Relaxed structures: CuGa2AsS2

In CuGa2AsS2, one Ga atom in 10 was replaced by Zn, Ge or In. All runs used one cell of 30 atoms, in which the atoms and the lattice relaxed.

CuGa2AsS2 (I-4m2), relaxed in PBEsol (VASP):
{"group": "I-4m2", "cell": {"a": 3.83, "c": 16.144}, "sites": [["As", "2d", 0, 0.5, 0.75], ["Cu", "2a", 0, 0, 0], ["Ga", "4e", 0, 0, 0.3401], ["S", "4f", 0, 0.5, 0.0766]]}

CuGa2AsS2 (I-4m2), relaxed in WC (GPAW):
{"group": "I-4m2", "cell": {"a": 3.854, "c": 16.209}, "sites": [["As", "2d", 0, 0.5, 0.75], ["Cu", "2a", 0, 0, 0], ["Ga", "4e", 0, 0, 0.3402], ["S", "4f", 0, 0.5, 0.076]]}

Zn substituting for Ga in CuGa2AsS2 (I-4m2), 1 in 10, relaxed in PBEsol (VASP):
30
Lattice="-7.6512 3.842 0 3.8245 7.6817 0 5.7379 1.9199 -8.045" pbc="T T T"
S 1.902 3.848 -6.812
S 5.738 3.84 -6.814
S 1.922 7.675 -6.812
S 5.74 7.687 -6.837
S 1.909 11.517 -6.837
Ga -0.014 3.872 -5.456
Ga 3.826 3.867 -5.46
Ga -0.002 7.656 -5.46
Ga 3.838 7.651 -5.456
Ga -0.001 11.523 -5.484
As -3.844 5.763 -4.035
As 0.061 5.765 -4.001
As 3.763 5.758 -4.001
As 0.017 9.601 -4.035
As 3.824 9.602 -4.036
Ga 1.903 1.922 -2.555
Ga -1.895 5.77 -2.625
Ga -1.932 9.595 -2.625
Ga 1.921 9.601 -2.555
Zn 1.912 5.761 -2.472
S -1.914 7.682 -1.257
S -5.738 3.817 -1.248
S 1.913 3.791 -1.211
S -1.914 3.866 -1.248
S 1.912 7.732 -1.211
Cu 0.005 0.008 -0.002
Cu -3.826 3.842 -0.004
Cu -0.006 3.833 -0.002
Cu -3.818 7.665 -0.007
Cu -0.009 7.699 -0.007

Ge substituting for Ga in CuGa2AsS2 (I-4m2), 1 in 10, spin-polarized, relaxed in PBEsol (VASP):
30
Lattice="-7.6444 3.8905 0 3.8247 7.7859 0 5.7345 1.9477 -8.026" pbc="T T T"
Cu 5.723 1.964 -8.005
Cu 5.748 5.824 -8.005
Cu 1.909 9.715 -8.021
Cu 5.741 9.749 -8.021
S 1.91 3.905 -6.816
S 5.735 3.894 -6.784
S 1.916 7.773 -6.816
S 5.744 7.793 -6.83
S 1.907 11.671 -6.83
Ga 0.009 3.885 -5.471
Ga 3.802 3.877 -5.453
Ga 0.024 7.802 -5.453
Ga 3.817 7.793 -5.471
Ga 0.003 11.677 -5.478
As -3.815 5.821 -4.027
As 0.035 5.841 -4.028
As 3.79 5.837 -4.028
As -0.004 9.747 -4.027
As 3.825 9.732 -4.031
Ga 1.914 1.842 -2.563
Ga -1.894 5.867 -2.571
Ga -1.925 9.701 -2.571
Ga 1.911 9.836 -2.563
Ge 1.913 5.839 -2.432
S 1.911 3.725 -1.214
S -5.743 3.818 -1.229
S -1.901 3.965 -1.229
S -1.909 7.784 -1.241
S 1.914 7.954 -1.214
Cu -3.822 3.891 -0.004

In substituting for Ga in CuGa2AsS2 (I-4m2), 1 in 10, relaxed in PBEsol (VASP):
30
Lattice="-7.706 3.858 0 3.8528 7.7156 0 5.7794 1.9288 -8.0969" pbc="T T T"
Cu -1.893 5.787 -8.073
Cu 5.746 5.787 -8.073
Cu 1.952 9.614 -8.077
Cu 5.754 9.675 -8.077
S 5.779 3.858 -6.855
S 5.792 7.733 -6.879
S 1.913 11.556 -6.879
S 1.911 3.879 -6.845
S 1.942 7.694 -6.845
Ga -0.021 3.849 -5.524
Ga 3.852 3.837 -5.522
Ga 0 7.736 -5.522
Ga 3.874 7.725 -5.524
Ga 0 11.573 -5.518
As -3.89 5.78 -4.056
As -0.101 5.793 -4.117
As 3.954 5.781 -4.117
As 3.853 9.644 -4.056
As 0.037 9.652 -4.056
Ga 1.909 1.875 -2.583
Ga -1.971 5.806 -2.604
Ga -1.882 9.625 -2.604
Ga 1.944 9.698 -2.583
In 1.926 5.787 -2.55
S 1.922 3.706 -1.156
S -5.776 3.814 -1.248
S -1.93 3.901 -1.248
S -1.927 7.716 -1.249
S 1.931 7.868 -1.156
Cu -3.853 3.858 -0.007

In substituting for Ga in CuGa2AsS2 (I-4m2), 1 in 10, relaxed in WC (GPAW):
30
Lattice="-7.7483 3.8784 0 3.8739 7.7562 0 5.8111 1.9389 -8.1263" pbc="T T T"
Cu -1.906 5.817 -8.104
Cu 5.78 5.817 -8.104
Cu 1.962 9.666 -8.108
Cu 5.786 9.724 -8.108
S 1.922 3.899 -6.88
S 5.811 3.878 -6.89
S 1.952 7.735 -6.88
S 5.824 7.772 -6.912
S 1.924 11.618 -6.912
Ga -0.021 3.87 -5.545
Ga 3.874 3.86 -5.544
Ga 0 7.774 -5.544
Ga 3.895 7.764 -5.545
Ga 0 11.634 -5.54
As -3.909 5.811 -4.071
As -0.092 5.823 -4.125
As 3.966 5.812 -4.125
As 0.035 9.702 -4.071
As 3.874 9.695 -4.07
Ga 1.92 1.89 -2.591
Ga -1.979 5.835 -2.611
In 1.937 5.817 -2.556
Ga -1.896 9.678 -2.611
Ga 1.953 9.745 -2.591
S 1.933 3.741 -1.157
S -5.808 3.838 -1.242
S -1.94 3.918 -1.242
S -1.937 7.756 -1.244
S 1.941 7.894 -1.157
Cu -3.874 3.878 -0.008
